Relaxed structures from a DFT study of Ni(CH3C(O)CHC(CH2)O)(acac) adsorbed on Ni(111)

They can include metastable forms and reference structures, such as a clean host or a free molecule. Learned potentials proposed many of the starting structures, and made any amorphous part.

A slab (C10H13Ni101O4, net moment 63.3 μB), relaxed in rev-vdW-DF2 with the first 50 atoms held:
128
Lattice="12.3637 0 0 -6.1818 10.7072 0 0 0 22.5" pbc="T T F"
Ni 0 0 6
Ni 2.473 0 6
Ni 4.946 0 6
Ni 7.418 0 6
Ni 9.891 0 6
Ni -1.236 2.141 6
Ni 1.236 2.141 6
Ni 3.709 2.141 6
Ni 6.182 2.141 6
Ni 8.655 2.141 6
Ni -2.473 4.283 6
Ni 0 4.283 6
Ni 2.473 4.283 6
Ni 4.946 4.283 6
Ni 7.418 4.283 6
Ni -3.709 6.424 6
Ni -1.236 6.424 6
Ni 1.236 6.424 6
Ni 3.709 6.424 6
Ni 6.182 6.424 6
Ni -4.946 8.566 6
Ni -2.473 8.566 6
Ni 0 8.566 6
Ni 2.473 8.566 6
Ni 4.946 8.566 6
Ni 0 1.428 8.019
Ni 2.473 1.428 8.019
Ni 4.946 1.428 8.019
Ni 7.418 1.428 8.019
Ni 9.891 1.428 8.019
Ni -1.236 3.569 8.019
Ni 1.236 3.569 8.019
Ni 3.709 3.569 8.019
Ni 6.182 3.569 8.019
Ni 8.655 3.569 8.019
Ni -2.473 5.71 8.019
Ni 0 5.71 8.019
Ni 2.473 5.71 8.019
Ni 4.946 5.71 8.019
Ni 7.418 5.71 8.019
Ni -3.709 7.852 8.019
Ni -1.236 7.852 8.019
Ni 1.236 7.852 8.019
Ni 3.709 7.852 8.019
Ni 6.182 7.852 8.019
Ni -4.946 9.993 8.019
Ni -2.473 9.993 8.019
Ni 0 9.993 8.019
Ni 2.473 9.993 8.019
Ni 4.946 9.993 8.019
Ni 1.234 0.709 10.024
Ni 3.708 0.712 10.018
Ni 11.124 0.712 10.019
Ni 0 2.853 10.022
Ni 2.475 2.859 10.024
Ni 4.954 2.85 10.033
Ni -1.231 4.995 10.021
Ni 1.24 5 10.03
Ni 3.709 5.01 10.044
Ni 6.179 4.997 10.012
Ni 8.656 4.999 10.021
Ni -2.466 7.142 10.025
Ni 2.476 7.122 10.027
Ni 7.415 7.142 10.025
Ni -3.711 9.279 10.029
Ni 1.219 9.298 10.008
Ni 3.702 9.268 10.029
Ni 6.182 0.731 10.052
Ni 8.645 0.728 10.051
Ni 7.425 2.843 10.07
Ni 9.874 2.849 10.052
Ni 0.019 7.137 10.053
Ni 4.924 7.137 10.075
Ni -1.22 9.27 10.059
Ni 6.153 9.262 10.072
Ni 2.433 8.597 11.922
Ni 0.019 0.015 12.021
Ni 2.462 0.003 12.028
Ni 4.898 0.008 12.007
Ni 7.381 0.039 12.044
Ni 9.927 0.015 11.977
Ni 1.236 2.137 12.025
Ni 3.694 2.138 12.014
Ni -1.215 2.155 12.012
Ni 2.469 4.244 12.013
Ni -2.46 4.315 12.014
Ni -0.005 4.272 12.014
Ni 4.949 4.281 11.993
Ni 7.428 4.334 11.996
Ni -3.7 6.441 12.028
Ni -1.252 6.42 12.012
Ni 6.214 6.428 12.002
Ni -4.938 8.572 12.03
Ni -2.485 8.566 12.032
Ni 6.149 2.203 12.149
Ni 1.231 6.365 12.118
Ni -0.023 8.578 12.098
Ni 8.697 2.193 12.204
Ni 3.73 6.39 12.188
Ni 4.934 8.585 12.172
O 1.429 8.353 13.712
C 1.486 7.004 13.995
O 7.51 0.17 14.082
C 7.581 1.503 14.123
C 6.315 2.212 14.125
C 2.804 6.386 14.054
C 4.079 7.056 14.145
O 4.249 8.399 14.084
Ni 2.819 9.701 14.147
C 8.839 2.187 14.302
H 5.479 1.622 14.518
H 6.361 3.231 14.526
H 8.769 3.254 14.537
H 2.798 5.375 14.476
H 6.175 6.686 14.548
H -0.551 6.912 14.705
C 10.022 1.539 14.802
H 5.104 5.277 14.846
O 10.19 0.278 14.882
C 5.185 6.371 14.916
H -1.294 3.422 15.009
C 0.446 6.549 14.993
H -0.265 1.954 15.143
H 0.421 5.452 15.053
C -1.245 2.39 15.382
H 5.109 6.673 15.976
H 0.694 6.955 15.991
H -1.354 2.4 16.48

A slab (C10H13Ni101O4, net moment 62.4 μB), relaxed in rev-vdW-DF2 with the first 50 atoms held:
128
Lattice="12.3637 0 0 -6.1818 10.7072 0 0 0 22.5" pbc="T T F"
Ni 0 0 6
Ni 2.473 0 6
Ni 4.946 0 6
Ni 7.418 0 6
Ni 9.891 0 6
Ni -1.236 2.141 6
Ni 1.236 2.141 6
Ni 3.709 2.141 6
Ni 6.182 2.141 6
Ni 8.655 2.141 6
Ni -2.473 4.283 6
Ni 0 4.283 6
Ni 2.473 4.283 6
Ni 4.946 4.283 6
Ni 7.418 4.283 6
Ni -3.709 6.424 6
Ni -1.236 6.424 6
Ni 1.236 6.424 6
Ni 3.709 6.424 6
Ni 6.182 6.424 6
Ni -4.946 8.566 6
Ni -2.473 8.566 6
Ni 0 8.566 6
Ni 2.473 8.566 6
Ni 4.946 8.566 6
Ni 0 1.428 8.019
Ni 2.473 1.428 8.019
Ni 4.946 1.428 8.019
Ni 7.418 1.428 8.019
Ni 9.891 1.428 8.019
Ni -1.236 3.569 8.019
Ni 1.236 3.569 8.019
Ni 3.709 3.569 8.019
Ni 6.182 3.569 8.019
Ni 8.655 3.569 8.019
Ni -2.473 5.71 8.019
Ni 0 5.71 8.019
Ni 2.473 5.71 8.019
Ni 4.946 5.71 8.019
Ni 7.418 5.71 8.019
Ni -3.709 7.852 8.019
Ni -1.236 7.852 8.019
Ni 1.236 7.852 8.019
Ni 3.709 7.852 8.019
Ni 6.182 7.852 8.019
Ni -4.946 9.993 8.019
Ni -2.473 9.993 8.019
Ni 0 9.993 8.019
Ni 2.473 9.993 8.019
Ni 4.946 9.993 8.019
Ni 1.232 0.726 10.03
Ni 3.708 0.71 10.009
Ni 6.188 0.712 10.019
Ni 8.658 0.711 10.021
Ni 11.128 0.73 10.047
Ni 0.002 2.847 10.032
Ni 4.946 2.853 10.023
Ni 7.427 2.855 10.029
Ni -1.25 5.016 10.011
Ni 1.251 5.003 10.01
Ni 6.177 4.995 10.028
Ni 8.655 4.992 10.028
Ni -2.463 7.133 10.04
Ni 4.946 7.138 10.018
Ni 7.418 7.14 10.019
Ni 2.479 7.156 10.031
Ni -3.711 9.277 10.01
Ni -1.217 9.269 10.048
Ni 3.697 9.278 10.049
Ni 6.174 9.288 10.027
Ni 2.454 2.849 10.061
Ni 9.922 2.845 10.067
Ni 3.686 4.977 10.065
Ni 0.002 7.145 10.079
Ni 1.236 9.26 10.091
Ni -0.03 4.318 11.893
Ni 4.938 0.036 12.002
Ni 9.896 0.03 12.013
Ni 7.416 0.054 12.01
Ni 3.739 2.129 11.996
Ni 6.19 2.154 12.029
Ni 8.655 2.152 12.023
Ni 4.965 4.272 12.028
Ni 7.41 4.284 12.031
Ni 9.86 4.293 12.021
Ni 1.307 6.411 11.994
Ni 3.772 6.408 11.993
Ni 6.194 6.424 12.023
Ni 8.62 6.428 12.011
Ni -2.513 8.593 11.991
Ni 4.961 8.57 12.024
Ni 7.409 8.565 12.018
Ni -3.706 10.696 11.988
Ni 6.18 10.683 12.011
Ni 2.475 4.249 12.147
Ni -1.28 6.434 12.11
Ni 1.247 2.113 12.158
Ni -1.21 2.182 12.232
Ni -0.048 8.631 12.2
Ni 2.52 8.605 12.191
C 0.155 2.023 14.021
O 1.704 6.494 13.993
C 1.487 2.623 14.088
O 1.678 3.968 14.097
C 1.663 7.839 14.076
Ni 0.292 5.239 14.166
O -1.056 6.567 14.159
C 0.393 8.528 14.217
C 2.906 8.539 14.174
H 0.133 0.972 14.333
C -1.059 2.751 14.348
C -0.86 7.88 14.31
O -1.086 4.047 14.533
H 3.777 7.946 14.463
H -2.977 8.283 14.505
H 3.553 2.216 14.583
H 0.441 9.554 14.593
H 2.871 9.55 14.589
H 2.462 0.804 14.748
H 10.161 0.961 14.781
C 2.545 1.892 14.885
H 9.227 2.489 14.862
H -1.914 9.676 14.901
C -2.02 8.585 14.96
C 10.198 2.018 15.074
H 2.411 2.136 15.955
H -2.046 8.277 16.021
H 10.387 2.091 16.161

A slab (C10H13Ni101O4, net moment 63.5 μB), relaxed in rev-vdW-DF2 with the first 50 atoms held:
128
Lattice="12.3637 0 0 -6.1818 10.7072 0 0 0 22.5" pbc="T T F"
Ni 0 0 6
Ni 2.473 0 6
Ni 4.946 0 6
Ni 7.418 0 6
Ni 9.891 0 6
Ni -1.236 2.141 6
Ni 1.236 2.141 6
Ni 3.709 2.141 6
Ni 6.182 2.141 6
Ni 8.655 2.141 6
Ni -2.473 4.283 6
Ni 0 4.283 6
Ni 2.473 4.283 6
Ni 4.946 4.283 6
Ni 7.418 4.283 6
Ni -3.709 6.424 6
Ni -1.236 6.424 6
Ni 1.236 6.424 6
Ni 3.709 6.424 6
Ni 6.182 6.424 6
Ni -4.946 8.566 6
Ni -2.473 8.566 6
Ni 0 8.566 6
Ni 2.473 8.566 6
Ni 4.946 8.566 6
Ni 0 1.428 8.019
Ni 2.473 1.428 8.019
Ni 4.946 1.428 8.019
Ni 7.418 1.428 8.019
Ni 9.891 1.428 8.019
Ni -1.236 3.569 8.019
Ni 1.236 3.569 8.019
Ni 3.709 3.569 8.019
Ni 6.182 3.569 8.019
Ni 8.655 3.569 8.019
Ni -2.473 5.71 8.019
Ni 0 5.71 8.019
Ni 2.473 5.71 8.019
Ni 4.946 5.71 8.019
Ni 7.418 5.71 8.019
Ni -3.709 7.852 8.019
Ni -1.236 7.852 8.019
Ni 1.236 7.852 8.019
Ni 3.709 7.852 8.019
Ni 6.182 7.852 8.019
Ni -4.946 9.993 8.019
Ni -2.473 9.993 8.019
Ni 0 9.993 8.019
Ni 2.473 9.993 8.019
Ni 4.946 9.993 8.019
Ni 1.236 0.71 10.023
Ni 3.708 0.709 10.029
Ni 11.125 0.716 10.018
Ni 7.418 2.847 10.026
Ni -0.004 2.86 10.024
Ni 2.47 2.857 10.021
Ni 4.941 2.851 10.021
Ni 9.891 2.857 10.03
Ni 1.236 5 10.02
Ni 6.183 4.994 10.021
Ni 8.659 4.997 10.025
Ni 7.419 7.14 10.012
Ni -0.008 7.15 10.029
Ni -3.699 9.273 10.044
Ni -1.253 9.285 10.027
Ni 1.259 9.285 10.011
Ni 6.172 9.275 10.033
Ni 6.17 0.698 10.053
Ni 8.636 0.703 10.061
Ni -1.237 5.03 10.072
Ni 3.711 5.014 10.051
Ni 2.488 7.139 10.052
Ni 4.93 7.138 10.069
Ni -2.464 7.157 10.074
Ni 3.723 9.271 10.052
Ni 0.043 8.581 11.923
Ni -0.001 0.014 12.014
Ni 2.434 0.021 12.013
Ni 9.916 0.037 12.008
Ni -1.235 2.149 12.028
Ni 1.227 2.144 12.025
Ni 3.696 2.151 12.014
Ni 6.18 2.158 12.012
Ni 8.655 2.151 12.034
Ni -0.002 4.259 12.022
Ni 2.467 4.258 12.012
Ni 4.961 4.255 12.013
Ni 7.422 4.267 12.029
Ni 9.886 4.273 12.031
Ni 1.226 6.386 11.979
Ni 6.216 6.391 11.995
Ni 8.636 6.395 12.002
Ni 2.522 8.578 12.045
Ni 7.409 8.564 11.993
Ni 4.89 0.036 12.117
Ni 7.432 0.013 12.105
Ni 5.012 8.562 12.149
Ni -1.22 6.425 12.173
Ni 3.729 6.36 12.203
Ni -2.518 8.565 12.185
O 0.336 9.59 13.706
C -2.054 9.379 14.048
C -0.86 10.211 13.995
O -1.047 7.114 14.078
Ni 0.81 7.687 14.136
C 3.699 7.669 14.121
C -2.119 7.938 14.142
O 2.579 8.396 14.076
C 4.946 8.41 14.127
C 3.661 6.237 14.3
H 4.621 5.766 14.534
H -3.5 6.319 14.547
H 5.806 7.862 14.527
H 4.852 9.43 14.519
H -2.926 9.891 14.47
H 6.255 1.317 14.701
C 2.511 5.534 14.807
H -4.171 7.955 14.848
O 1.336 6.015 14.893
C -3.269 7.332 14.915
C 5.445 0.632 14.991
H 3.632 3.692 15.017
H 4.505 1.198 15.054
H 1.848 3.522 15.139
C 2.709 4.158 15.385
H 5.678 0.215 15.989
H -2.968 7.243 15.974
H 2.764 4.245 16.484

A slab (C10H13Ni101O4, net moment 63.3 μB), relaxed in rev-vdW-DF2 with the first 50 atoms held:
128
Lattice="12.3637 0 0 -6.1818 10.7072 0 0 0 22.5" pbc="T T F"
Ni 0 0 6
Ni 2.473 0 6
Ni 4.946 0 6
Ni 7.418 0 6
Ni 9.891 0 6
Ni -1.236 2.141 6
Ni 1.236 2.141 6
Ni 3.709 2.141 6
Ni 6.182 2.141 6
Ni 8.655 2.141 6
Ni -2.473 4.283 6
Ni 0 4.283 6
Ni 2.473 4.283 6
Ni 4.946 4.283 6
Ni 7.418 4.283 6
Ni -3.709 6.424 6
Ni -1.236 6.424 6
Ni 1.236 6.424 6
Ni 3.709 6.424 6
Ni 6.182 6.424 6
Ni -4.946 8.566 6
Ni -2.473 8.566 6
Ni 0 8.566 6
Ni 2.473 8.566 6
Ni 4.946 8.566 6
Ni 0 1.428 8.019
Ni 2.473 1.428 8.019
Ni 4.946 1.428 8.019
Ni 7.418 1.428 8.019
Ni 9.891 1.428 8.019
Ni -1.236 3.569 8.019
Ni 1.236 3.569 8.019
Ni 3.709 3.569 8.019
Ni 6.182 3.569 8.019
Ni 8.655 3.569 8.019
Ni -2.473 5.71 8.019
Ni 0 5.71 8.019
Ni 2.473 5.71 8.019
Ni 4.946 5.71 8.019
Ni 7.418 5.71 8.019
Ni -3.709 7.852 8.019
Ni -1.236 7.852 8.019
Ni 1.236 7.852 8.019
Ni 3.709 7.852 8.019
Ni 6.182 7.852 8.019
Ni -4.946 9.993 8.019
Ni -2.473 9.993 8.019
Ni 0 9.993 8.019
Ni 2.473 9.993 8.019
Ni 4.946 9.993 8.019
Ni 1.241 0.712 10.021
Ni 3.713 0.717 10.03
Ni 6.181 0.726 10.043
Ni 8.652 0.714 10.011
Ni 11.129 0.716 10.021
Ni 4.948 2.84 10.028
Ni 0.007 2.859 10.025
Ni 9.888 2.859 10.025
Ni -1.239 4.996 10.03
Ni 3.692 5.015 10.009
Ni 6.175 4.985 10.029
Ni -2.476 7.133 10.024
Ni -0.001 7.136 10.018
Ni 7.415 7.136 10.02
Ni -3.71 9.277 10.022
Ni -1.234 9.282 10.023
Ni 1.245 9.274 10.033
Ni 2.491 2.854 10.054
Ni 7.397 2.854 10.074
Ni 1.254 4.987 10.06
Ni 8.625 4.979 10.072
Ni 2.473 7.155 10.052
Ni 4.936 7.153 10.051
Ni 3.716 9.267 10.07
Ni 6.165 9.273 10.052
Ni 4.907 4.315 11.922
Ni 0.013 0.033 12.014
Ni 9.9 0.052 11.995
Ni 1.221 2.137 12.012
Ni 8.686 2.145 12.002
Ni -1.228 2.159 12.029
Ni -2.465 4.289 12.03
Ni -0.012 4.283 12.033
Ni -3.691 6.439 12.022
Ni -1.247 6.427 12.028
Ni 1.189 6.432 12.008
Ni 6.217 6.439 11.979
Ni 3.672 6.464 12.045
Ni -4.925 8.579 12.011
Ni -2.473 8.561 12.025
Ni -0.015 8.562 12.014
Ni -3.714 10.696 12.014
Ni -1.24 10.668 12.012
Ni 1.239 10.705 11.993
Ni 3.704 2.081 12.118
Ni 2.451 4.294 12.101
Ni 2.44 8.629 12.148
Ni 6.201 2.106 12.186
Ni 7.407 4.301 12.172
Ni 4.987 8.619 12.204
O 3.889 4.066 13.714
C 5.264 2.099 14.049
C 3.947 2.719 13.997
C 6.543 2.764 14.141
O 6.717 4.106 14.08
Ni 5.29 5.42 14.14
O 3.796 6.601 14.078
C 3.869 7.934 14.121
C 2.604 8.645 14.124
C 5.128 8.617 14.301
H 5.255 1.087 14.47
H 1.768 8.055 14.517
H 2.652 9.664 14.525
H 5.057 9.683 14.537
H 8.635 2.388 14.554
H 1.91 2.628 14.705
H 7.559 0.981 14.845
C 6.311 7.968 14.803
C 7.642 2.074 14.917
O 6.479 6.709 14.884
H 2.877 1.161 15.038
C 2.906 2.258 14.989
H -5.023 9.86 15.038
H -3.976 8.402 15.113
C -4.955 8.82 15.384
H 7.562 2.375 15.977
H 3.154 2.653 15.993
H -5.041 8.799 16.484
